Relaxed structures from a DFT study of O3 adsorbed on TiN(111), with a full layer of NH in the places of the next N

They can include metastable forms and reference structures, such as a clean host or a free molecule. Learned potentials proposed many of the starting structures, and made any amorphous part.

A slab (H12N48O15Ti48), relaxed in r2SCAN+rVV10 with the first 48 atoms held:
123
Lattice="10.3475 0 0 -5.1737 8.9612 0 0 0 27" pbc="T T F"
O 1.725 0 5
O 6.898 0 5
O -0.862 1.494 5
O 4.311 1.494 5
O 1.725 2.987 5
O 6.898 2.987 5
O -0.862 4.481 5
O 4.311 4.481 5
O -3.449 5.974 5
O 1.725 5.974 5
O -0.862 7.468 5
O 4.311 7.468 5
Ti 3.449 0 5.95
Ti 8.623 0 5.95
Ti 0.862 1.494 5.95
Ti 6.036 1.494 5.95
Ti -1.725 2.987 5.95
Ti 3.449 2.987 5.95
Ti 0.862 4.481 5.95
Ti 6.036 4.481 5.95
Ti -1.725 5.974 5.95
Ti 3.449 5.974 5.95
Ti -4.311 7.468 5.95
Ti 0.862 7.468 5.95
N 0 0 7.17
N 5.174 0 7.17
N 2.587 1.494 7.17
N 7.761 1.494 7.17
N 0 2.987 7.17
N 5.174 2.987 7.17
N -2.587 4.481 7.17
N 2.587 4.481 7.17
N 0 5.974 7.17
N 5.174 5.974 7.17
N -2.587 7.468 7.17
N 2.587 7.468 7.17
Ti 1.725 0 8.389
Ti 6.898 0 8.389
Ti -0.862 1.494 8.389
Ti 4.311 1.494 8.389
Ti 1.725 2.987 8.389
Ti 6.898 2.987 8.389
Ti -0.862 4.481 8.389
Ti 4.311 4.481 8.389
Ti -3.449 5.974 8.389
Ti 1.725 5.974 8.389
Ti -0.862 7.468 8.389
Ti 4.311 7.468 8.389
N 0.863 1.487 9.612
N 6.037 1.495 9.61
N -1.718 2.976 9.599
N 3.457 3.001 9.599
N 0.863 4.481 9.61
N 6.037 4.487 9.613
N -1.731 5.979 9.611
N 3.455 5.979 9.611
N -4.31 7.469 9.612
N 0.849 7.468 9.597
N -1.732 8.959 9.611
N 3.457 8.959 9.611
Ti 2.61 1.537 10.802
Ti 7.775 1.488 10.826
Ti -0.001 2.975 10.83
Ti 5.173 3.002 10.831
Ti -2.564 4.444 10.8
Ti 2.601 4.49 10.824
Ti -0.012 5.985 10.827
Ti 2.544 7.47 10.795
Ti -0.011 8.954 10.824
Ti 5.2 6.019 10.883
Ti -2.63 7.471 10.88
Ti -5.148 8.925 10.879
N 1.747 0.033 12.024
N -0.857 1.485 12.05
N 4.309 1.497 12.044
N 1.729 2.98 12.044
N 6.903 2.998 12.044
N -0.865 4.481 12.045
N 4.317 4.492 12.05
N -3.425 5.943 12.023
N 1.727 5.98 12.038
N -0.868 7.469 12.044
N 4.263 7.47 12.014
N 1.726 8.959 12.039
Ti 3.414 0.004 13.241
Ti -1.761 5.981 13.242
Ti 0.88 1.426 13.263
Ti 6.043 1.504 13.272
Ti -1.716 2.981 13.313
Ti 3.456 3.003 13.317
Ti 0.865 4.48 13.271
Ti 6.054 4.557 13.264
Ti 3.492 6.023 13.258
Ti 0.854 7.474 13.3
Ti 3.494 8.923 13.256
N 5.182 0.011 14.329
N 2.593 1.5 14.343
N 7.758 1.491 14.334
N 0.009 2.983 14.333
N 5.181 2.997 14.332
N -2.583 4.48 14.344
N 2.586 4.487 14.333
N 0.008 5.968 14.329
N 2.575 7.469 14.338
N 10.294 0.043 14.477
N 5.121 5.938 14.473
N -2.429 7.471 14.518
H 5.166 0.073 15.343
H -0.335 0.611 15.278
H 7.708 1.433 15.346
H 0.076 2.995 15.346
H 5.251 2.97 15.345
H 2.532 4.534 15.346
H 4.841 5.368 15.274
H -0.008 5.893 15.342
Ti -4.19 7.472 15.322
H -1.775 7.469 15.301
H 2.54 1.435 15.357
H 7.714 4.531 15.357
H 2.612 7.464 15.352
O 6.062 6.333 16.901
O -4.27 8.617 16.899
O -3.43 7.469 17.178

A slab (H12N48O15Ti48), relaxed in r2SCAN+rVV10 with the first 48 atoms held:
123
Lattice="10.3475 0 0 -5.1737 8.9612 0 0 0 27" pbc="T T F"
O 1.725 0 5
O 6.898 0 5
O -0.862 1.494 5
O 4.311 1.494 5
O 1.725 2.987 5
O 6.898 2.987 5
O -0.862 4.481 5
O 4.311 4.481 5
O -3.449 5.974 5
O 1.725 5.974 5
O -0.862 7.468 5
O 4.311 7.468 5
Ti 3.449 0 5.95
Ti 8.623 0 5.95
Ti 0.862 1.494 5.95
Ti 6.036 1.494 5.95
Ti -1.725 2.987 5.95
Ti 3.449 2.987 5.95
Ti 0.862 4.481 5.95
Ti 6.036 4.481 5.95
Ti -1.725 5.974 5.95
Ti 3.449 5.974 5.95
Ti -4.311 7.468 5.95
Ti 0.862 7.468 5.95
N 0 0 7.17
N 5.174 0 7.17
N 2.587 1.494 7.17
N 7.761 1.494 7.17
N 0 2.987 7.17
N 5.174 2.987 7.17
N -2.587 4.481 7.17
N 2.587 4.481 7.17
N 0 5.974 7.17
N 5.174 5.974 7.17
N -2.587 7.468 7.17
N 2.587 7.468 7.17
Ti 1.725 0 8.389
Ti 6.898 0 8.389
Ti -0.862 1.494 8.389
Ti 4.311 1.494 8.389
Ti 1.725 2.987 8.389
Ti 6.898 2.987 8.389
Ti -0.862 4.481 8.389
Ti 4.311 4.481 8.389
Ti -3.449 5.974 8.389
Ti 1.725 5.974 8.389
Ti -0.862 7.468 8.389
Ti 4.311 7.468 8.389
N 0.861 1.484 9.616
N 6.034 1.494 9.609
N -1.713 2.971 9.605
N 3.455 3.003 9.601
N 0.868 4.483 9.608
N 6.038 4.49 9.608
N -1.732 5.98 9.607
N 3.463 5.989 9.609
N -4.311 7.471 9.617
N 0.85 7.471 9.599
N -1.742 8.958 9.608
N 3.461 8.96 9.614
Ti 5.137 0 10.803
Ti 2.598 1.543 10.808
Ti 7.758 1.476 10.811
Ti 0.024 2.985 10.818
Ti 5.179 3.007 10.825
Ti -2.563 4.441 10.794
Ti 2.612 4.52 10.804
Ti -0.015 5.98 10.818
Ti 2.552 7.484 10.805
Ti 5.205 6.017 10.884
Ti -2.626 7.463 10.876
Ti -5.144 8.927 10.884
N 6.892 0.002 12.021
N 1.758 0.057 12.008
N -0.849 1.479 12.046
N 4.307 1.491 12.037
N 1.735 2.995 12.023
N 6.905 2.992 12.033
N -0.862 4.477 12.034
N 4.317 4.492 12.049
N -3.424 5.937 12.018
N 1.734 5.977 12.032
N -0.868 7.471 12.04
N 4.245 7.469 12.008
Ti 6.055 1.49 13.275
Ti -1.729 3.007 13.294
Ti 3.456 2.981 13.307
Ti 0.87 4.464 13.278
Ti 6.053 4.556 13.278
Ti -1.769 5.994 13.252
Ti 3.525 6.008 13.287
Ti 0.867 7.462 13.285
Ti -1.768 8.927 13.269
Ti 0.826 1.334 13.429
Ti 3.586 8.921 13.399
N 5.196 0.001 14.314
N 2.613 1.49 14.343
N 7.735 1.512 14.325
N 0.004 3.012 14.323
N 5.177 2.977 14.316
N -2.575 4.47 14.322
N 2.584 4.47 14.324
N 0.026 5.966 14.313
N 2.576 7.452 14.343
N 10.27 0.103 14.381
N 5.103 5.858 14.511
N -2.389 7.468 14.513
H 5.188 0.062 15.327
H 7.773 1.547 15.34
H -0.035 2.969 15.337
H 5.262 2.977 15.329
H 2.525 4.493 15.337
H -2.701 4.677 15.33
H 4.807 5.247 15.278
H -0.03 5.884 15.324
H -1.684 7.415 15.254
H 2.541 1.38 15.353
H 2.579 7.4 15.357
Ti -3.983 7.061 15.718
H 4.666 8.698 15.954
O 6.979 5.821 16.629
O 4.904 8.147 16.764
O -4.05 8.565 16.919

A slab (H12N48O15Ti48), relaxed in rev-vdW-DF2 with the first 48 atoms held:
123
Lattice="10.362 0 0 -5.181 8.9737 0 0 0 27.0378" pbc="T T F"
O 1.727 0 5.007
O 6.908 0 5.007
O -0.863 1.496 5.007
O 4.317 1.496 5.007
O 1.727 2.991 5.007
O 6.908 2.991 5.007
O -0.863 4.487 5.007
O 4.317 4.487 5.007
O -3.454 5.982 5.007
O 1.727 5.982 5.007
O -0.863 7.479 5.007
O 4.317 7.479 5.007
Ti 3.454 0 5.958
Ti 8.635 0 5.958
Ti 0.863 1.496 5.958
Ti 6.045 1.496 5.958
Ti -1.727 2.991 5.958
Ti 3.454 2.991 5.958
Ti 0.863 4.487 5.958
Ti 6.045 4.487 5.958
Ti -1.727 5.982 5.958
Ti 3.454 5.982 5.958
Ti -4.317 7.479 5.958
Ti 0.863 7.479 5.958
N 0 0 7.18
N 5.181 0 7.18
N 2.591 1.496 7.18
N 7.772 1.496 7.18
N 0 2.991 7.18
N 5.181 2.991 7.18
N -2.591 4.487 7.18
N 2.591 4.487 7.18
N 0 5.982 7.18
N 5.181 5.982 7.18
N -2.591 7.479 7.18
N 2.591 7.479 7.18
Ti 1.727 0 8.401
Ti 6.908 0 8.401
Ti -0.863 1.496 8.401
Ti 4.317 1.496 8.401
Ti 1.727 2.991 8.401
Ti 6.908 2.991 8.401
Ti -0.863 4.487 8.401
Ti 4.317 4.487 8.401
Ti -3.454 5.982 8.401
Ti 1.727 5.982 8.401
Ti -0.863 7.479 8.401
Ti 4.317 7.479 8.401
N 0.864 1.489 9.625
N 6.045 1.498 9.622
N -1.72 2.981 9.612
N 3.462 3.005 9.612
N 0.864 4.487 9.622
N 6.045 4.494 9.626
N -1.734 5.987 9.624
N 3.46 5.987 9.625
N -4.316 7.48 9.625
N 0.85 7.479 9.61
N -1.734 8.972 9.624
N 3.462 8.972 9.624
Ti 2.613 1.537 10.819
Ti 7.785 1.492 10.841
Ti -0.001 2.981 10.846
Ti 5.18 3.006 10.847
Ti -2.569 4.452 10.817
Ti 2.603 4.495 10.84
Ti -0.01 5.993 10.841
Ti 2.549 7.481 10.812
Ti -0.01 8.968 10.839
Ti 5.206 6.025 10.894
Ti -2.631 7.481 10.892
Ti -5.157 8.94 10.891
N 1.746 0.027 12.044
N -3.434 5.958 12.043
N 4.276 7.481 12.034
N -0.858 1.487 12.065
N 4.314 1.499 12.06
N 1.731 2.983 12.06
N 6.912 3.004 12.059
N -0.867 4.488 12.06
N 4.323 4.499 12.065
N 1.73 5.989 12.054
N -0.87 7.48 12.059
N 1.73 8.972 12.055
Ti 3.42 0.005 13.258
Ti 0.88 1.431 13.277
Ti 6.05 1.506 13.284
Ti -1.72 2.985 13.326
Ti 3.461 3.007 13.33
Ti 0.865 4.486 13.284
Ti 6.062 4.562 13.28
Ti -1.762 5.988 13.257
Ti 3.493 6.03 13.272
Ti 0.855 7.484 13.313
Ti 3.495 8.937 13.27
N 5.19 0.011 14.355
N 2.597 1.503 14.368
N 7.768 1.495 14.359
N 0.007 2.988 14.358
N 5.187 3.001 14.358
N -2.586 4.486 14.368
N 2.588 4.492 14.359
N 0.009 5.976 14.355
N 2.577 7.48 14.362
N 10.304 0.049 14.504
N 5.124 5.942 14.501
N -2.425 7.481 14.545
H -0.347 0.621 15.31
H 4.838 5.368 15.307
Ti -4.196 7.485 15.345
H -1.762 7.479 15.333
H 5.175 0.074 15.378
H 2.541 1.436 15.39
H 7.718 1.437 15.381
H 0.074 3 15.381
H 5.256 2.975 15.38
H 2.535 4.539 15.381
H 7.725 4.539 15.391
H -0.007 5.902 15.377
H 2.62 7.476 15.386
O 6.055 6.341 16.937
O -4.279 8.645 16.929
O -3.438 7.484 17.213

A slab (H12N48O15Ti48), relaxed in vdW-DF2 with the first 48 atoms held:
123
Lattice="10.6041 0 0 -5.3021 9.1834 0 0 0 27.6696" pbc="T T F"
O 1.768 0 5.124
O 7.069 0 5.124
O -0.883 1.531 5.124
O 4.418 1.531 5.124
O 1.768 3.061 5.124
O 7.069 3.061 5.124
O -0.883 4.592 5.124
O 4.418 4.592 5.124
O -3.535 6.122 5.124
O 1.768 6.122 5.124
O -0.883 7.653 5.124
O 4.418 7.653 5.124
Ti 3.534 0 6.098
Ti 8.837 0 6.098
Ti 0.883 1.531 6.098
Ti 6.186 1.531 6.098
Ti -1.768 3.061 6.098
Ti 3.534 3.061 6.098
Ti 0.883 4.592 6.098
Ti 6.186 4.592 6.098
Ti -1.768 6.122 6.098
Ti 3.534 6.122 6.098
Ti -4.418 7.653 6.098
Ti 0.883 7.653 6.098
N 0 0 7.348
N 5.302 0 7.348
N 2.651 1.531 7.348
N 7.953 1.531 7.348
N 0 3.061 7.348
N 5.302 3.061 7.348
N -2.651 4.592 7.348
N 2.651 4.592 7.348
N 0 6.122 7.348
N 5.302 6.122 7.348
N -2.651 7.653 7.348
N 2.651 7.653 7.348
Ti 1.768 0 8.597
Ti 7.069 0 8.597
Ti -0.883 1.531 8.597
Ti 4.418 1.531 8.597
Ti 1.768 3.061 8.597
Ti 7.069 3.061 8.597
Ti -0.883 4.592 8.597
Ti 4.418 4.592 8.597
Ti -3.535 6.122 8.597
Ti 1.768 6.122 8.597
Ti -0.883 7.653 8.597
Ti 4.418 7.653 8.597
N 0.885 1.525 9.849
N 6.186 1.532 9.847
N -1.76 3.049 9.835
N 3.543 3.077 9.835
N 0.884 4.592 9.847
N 6.188 4.598 9.849
N -1.774 6.125 9.847
N 3.54 6.128 9.847
N -4.417 7.654 9.848
N 0.869 7.654 9.832
N -1.775 9.182 9.847
N 3.541 9.181 9.847
Ti 7.972 1.522 11.093
Ti 2.68 1.585 11.068
Ti -0.002 3.045 11.099
Ti 5.301 3.08 11.101
Ti 7.98 4.543 11.066
Ti 2.67 4.604 11.092
Ti -0.016 6.137 11.093
Ti 2.596 7.654 11.06
Ti -0.016 9.172 11.091
Ti 5.335 6.177 11.162
Ti -2.707 7.656 11.16
Ti -5.27 9.137 11.159
N 1.794 0.042 12.315
N -0.878 1.52 12.345
N 4.415 1.535 12.337
N 1.774 3.056 12.336
N 7.077 3.069 12.336
N -0.887 4.59 12.337
N 4.425 4.606 12.345
N -3.507 6.083 12.315
N 1.767 6.129 12.33
N -0.891 7.654 12.338
N 4.36 7.655 12.306
N 1.766 9.18 12.331
Ti 3.492 0 13.562
Ti 0.901 1.451 13.586
Ti 6.192 1.541 13.599
Ti 0.886 4.59 13.599
Ti 6.203 4.68 13.589
Ti -1.811 6.132 13.562
Ti 3.589 6.176 13.582
Ti 0.878 7.658 13.645
Ti 3.591 9.138 13.581
Ti -1.761 3.055 13.661
Ti 3.54 3.076 13.665
N 5.313 0.01 14.666
N 2.657 1.538 14.682
N 7.95 1.53 14.671
N 0.006 3.058 14.67
N 5.308 3.069 14.67
N -2.646 4.589 14.682
N 2.649 4.596 14.671
N 0.011 6.117 14.666
N 2.638 7.654 14.677
N 10.551 0.039 14.833
N 5.25 6.09 14.831
N -2.502 7.655 14.873
H -0.341 0.595 15.644
H 4.964 5.534 15.643
H 5.287 0.07 15.684
H 2.612 1.477 15.7
H 7.905 1.468 15.688
H 0.078 3.063 15.688
H 5.38 3.054 15.688
H 7.917 4.641 15.7
H 2.601 4.652 15.689
H -0.015 6.051 15.684
Ti -4.29 7.659 15.711
H -1.854 7.654 15.666
H 2.677 7.652 15.696
O 6.22 6.48 17.311
O -4.364 8.853 17.302
O -3.498 7.661 17.634

A slab (H12N48O15Ti48), relaxed in rev-vdW-DF2 with the first 48 atoms held:
123
Lattice="10.362 0 0 -5.181 8.9737 0 0 0 27.0378" pbc="T T F"
O 1.727 0 5.007
O 6.908 0 5.007
O -0.863 1.496 5.007
O 4.317 1.496 5.007
O 1.727 2.991 5.007
O 6.908 2.991 5.007
O -0.863 4.487 5.007
O 4.317 4.487 5.007
O -3.454 5.982 5.007
O 1.727 5.982 5.007
O -0.863 7.479 5.007
O 4.317 7.479 5.007
Ti 3.454 0 5.958
Ti 8.635 0 5.958
Ti 0.863 1.496 5.958
Ti 6.045 1.496 5.958
Ti -1.727 2.991 5.958
Ti 3.454 2.991 5.958
Ti 0.863 4.487 5.958
Ti 6.045 4.487 5.958
Ti -1.727 5.982 5.958
Ti 3.454 5.982 5.958
Ti -4.317 7.479 5.958
Ti 0.863 7.479 5.958
N 0 0 7.18
N 5.181 0 7.18
N 2.591 1.496 7.18
N 7.772 1.496 7.18
N 0 2.991 7.18
N 5.181 2.991 7.18
N -2.591 4.487 7.18
N 2.591 4.487 7.18
N 0 5.982 7.18
N 5.181 5.982 7.18
N -2.591 7.479 7.18
N 2.591 7.479 7.18
Ti 1.727 0 8.401
Ti 6.908 0 8.401
Ti -0.863 1.496 8.401
Ti 4.317 1.496 8.401
Ti 1.727 2.991 8.401
Ti 6.908 2.991 8.401
Ti -0.863 4.487 8.401
Ti 4.317 4.487 8.401
Ti -3.454 5.982 8.401
Ti 1.727 5.982 8.401
Ti -0.863 7.479 8.401
Ti 4.317 7.479 8.401
N 8.646 -0.001 9.627
N 0.862 1.486 9.629
N 6.043 1.497 9.621
N -1.716 2.976 9.617
N 3.46 3.007 9.614
N 0.869 4.489 9.621
N 6.045 4.496 9.622
N -1.734 5.989 9.62
N 3.467 5.997 9.622
N -4.317 7.481 9.63
N 0.852 7.481 9.611
N -1.744 8.971 9.621
Ti 5.145 0 10.819
Ti 2.602 1.544 10.824
Ti 7.768 1.48 10.827
Ti 0.022 2.989 10.834
Ti 5.185 3.01 10.841
Ti -2.568 4.449 10.809
Ti 2.615 4.525 10.821
Ti -0.013 5.989 10.834
Ti 2.556 7.493 10.821
Ti 5.211 6.024 10.897
Ti -2.628 7.474 10.888
Ti -5.153 8.941 10.898
N 6.905 0.001 12.038
N 1.756 0.051 12.029
N 1.735 2.995 12.041
N 6.914 2.997 12.05
N -0.863 4.485 12.049
N -3.432 5.951 12.038
N 4.258 7.48 12.029
N -0.851 1.482 12.061
N 4.312 1.491 12.054
N 4.324 4.498 12.066
N 1.739 5.985 12.05
N -0.87 7.481 12.055
Ti 6.063 1.491 13.29
Ti -1.734 3.014 13.307
Ti 3.46 2.984 13.324
Ti 0.871 4.47 13.292
Ti 6.061 4.557 13.291
Ti -1.769 5.998 13.264
Ti 3.53 6.016 13.305
Ti 0.868 7.471 13.3
Ti -1.77 8.939 13.284
Ti 0.826 1.342 13.441
Ti 3.584 8.937 13.411
N 5.205 0 14.34
N 0.001 3.022 14.35
N 5.184 2.979 14.343
N -2.577 4.475 14.345
N 0.028 5.974 14.339
N 10.275 0.119 14.41
N 2.618 1.491 14.37
N 7.742 1.519 14.352
N 2.587 4.474 14.351
N 2.579 7.461 14.368
N 5.111 5.86 14.544
N -2.384 7.475 14.543
H 4.797 5.244 15.312
H -1.663 7.433 15.283
H 5.198 0.063 15.363
H 2.538 1.372 15.387
H 7.787 1.552 15.376
H -0.042 2.976 15.373
H 5.272 2.981 15.365
H 2.525 4.498 15.374
H -2.704 4.683 15.366
H -0.032 5.891 15.36
H 2.584 7.416 15.392
Ti -3.965 7.039 15.76
H 4.707 8.715 15.955
O -3.34 5.786 16.671
O 4.929 8.157 16.787
O -4.024 8.551 16.962

A slab (H12N48O15Ti48), relaxed in vdW-DF2 with the first 48 atoms held:
123
Lattice="10.6041 0 0 -5.3021 9.1834 0 0 0 27.6696" pbc="T T F"
O 1.768 0 5.124
O 7.069 0 5.124
O -0.883 1.531 5.124
O 4.418 1.531 5.124
O 1.768 3.061 5.124
O 7.069 3.061 5.124
O -0.883 4.592 5.124
O 4.418 4.592 5.124
O -3.535 6.122 5.124
O 1.768 6.122 5.124
O -0.883 7.653 5.124
O 4.418 7.653 5.124
Ti 3.534 0 6.098
Ti 8.837 0 6.098
Ti 0.883 1.531 6.098
Ti 6.186 1.531 6.098
Ti -1.768 3.061 6.098
Ti 3.534 3.061 6.098
Ti 0.883 4.592 6.098
Ti 6.186 4.592 6.098
Ti -1.768 6.122 6.098
Ti 3.534 6.122 6.098
Ti -4.418 7.653 6.098
Ti 0.883 7.653 6.098
N 0 0 7.348
N 5.302 0 7.348
N 2.651 1.531 7.348
N 7.953 1.531 7.348
N 0 3.061 7.348
N 5.302 3.061 7.348
N -2.651 4.592 7.348
N 2.651 4.592 7.348
N 0 6.122 7.348
N 5.302 6.122 7.348
N -2.651 7.653 7.348
N 2.651 7.653 7.348
Ti 1.768 0 8.597
Ti 7.069 0 8.597
Ti -0.883 1.531 8.597
Ti 4.418 1.531 8.597
Ti 1.768 3.061 8.597
Ti 7.069 3.061 8.597
Ti -0.883 4.592 8.597
Ti 4.418 4.592 8.597
Ti -3.535 6.122 8.597
Ti 1.768 6.122 8.597
Ti -0.883 7.653 8.597
Ti 4.418 7.653 8.597
N 6.183 1.53 9.845
N -1.755 3.042 9.841
N 3.541 3.079 9.838
N 0.89 4.595 9.845
N 6.188 4.601 9.844
N -1.776 6.127 9.842
N 3.549 6.139 9.845
N 0.869 7.656 9.835
N -1.787 9.181 9.844
N 0.883 1.52 9.853
N -4.419 7.657 9.857
N 3.545 9.181 9.851
Ti 5.251 0 11.068
Ti 7.946 1.502 11.078
Ti 2.663 1.592 11.078
Ti 0.033 3.056 11.086
Ti 5.31 3.088 11.092
Ti 7.982 4.54 11.054
Ti 2.681 4.644 11.071
Ti -0.025 6.128 11.082
Ti 2.606 7.673 11.073
Ti 5.342 6.173 11.169
Ti -2.703 7.643 11.161
Ti -5.268 9.144 11.173
N 7.051 0 12.305
N 1.806 0.065 12.306
N -0.868 1.509 12.341
N 4.413 1.529 12.326
N 1.784 3.078 12.307
N 7.078 3.062 12.322
N -0.881 4.585 12.321
N 4.426 4.606 12.346
N -3.503 6.073 12.316
N 1.773 6.125 12.32
N -0.893 7.655 12.335
N 4.34 7.652 12.305
Ti 6.203 1.516 13.603
Ti 3.544 3.049 13.64
Ti -1.768 3.07 13.608
Ti 0.898 4.569 13.606
Ti 6.208 4.666 13.601
Ti -1.815 6.134 13.575
Ti 3.639 6.158 13.625
Ti 0.89 7.639 13.613
Ti -1.826 9.129 13.602
Ti 0.845 1.352 13.78
Ti 3.689 9.133 13.754
N 0.034 6.106 14.647
N 0.025 9.18 14.649
N 10.521 0.111 14.739
N 2.675 1.522 14.685
N 7.927 1.546 14.658
N 5.306 3.041 14.652
N 0.005 3.084 14.655
N -2.632 4.568 14.655
N 2.65 4.576 14.659
N 2.64 7.633 14.682
N 5.236 5.996 14.882
N -2.44 7.638 14.883
H -1.731 7.604 15.625
H 5.317 0.05 15.667
H 2.638 1.438 15.703
H 7.942 1.595 15.677
H 5.377 3.048 15.67
H -0.034 3.072 15.676
H 2.598 4.606 15.678
H -2.708 4.698 15.673
H 4.931 5.394 15.657
H -0.016 6.049 15.664
H 2.627 7.577 15.701
Ti -4.062 7.215 16.129
H 4.775 8.945 16.533
O 7.151 5.967 17.073
O 5.078 8.346 17.267
O -4.066 8.783 17.334
